Relaxed surfaces of AuHg2 (P63/mmc)

Miller indices refer to the conventional cell with roughly a = 3.0 Å, c = 15.1 Å. A slab's termination, or an adsorbate's site, needn't be the most stable one. Unless it was free, the lattice is the bulk crystal's, which may come from another functional.

A (0001) slab (2 Au and 4 Hg atoms), relaxed in r2SCAN+rVV10 with the first 2 atoms held:
6
Lattice="2.942 0 0 -1.471 2.5479 0 0 0 27.9154" pbc="T T F"
Hg 1.471 0.849 12.408
Hg 0 1.699 15.508
Hg 1.471 0.849 7.119
Au 0 1.699 9.764
Au 1.471 0.849 18.152
Hg 0 1.699 20.796
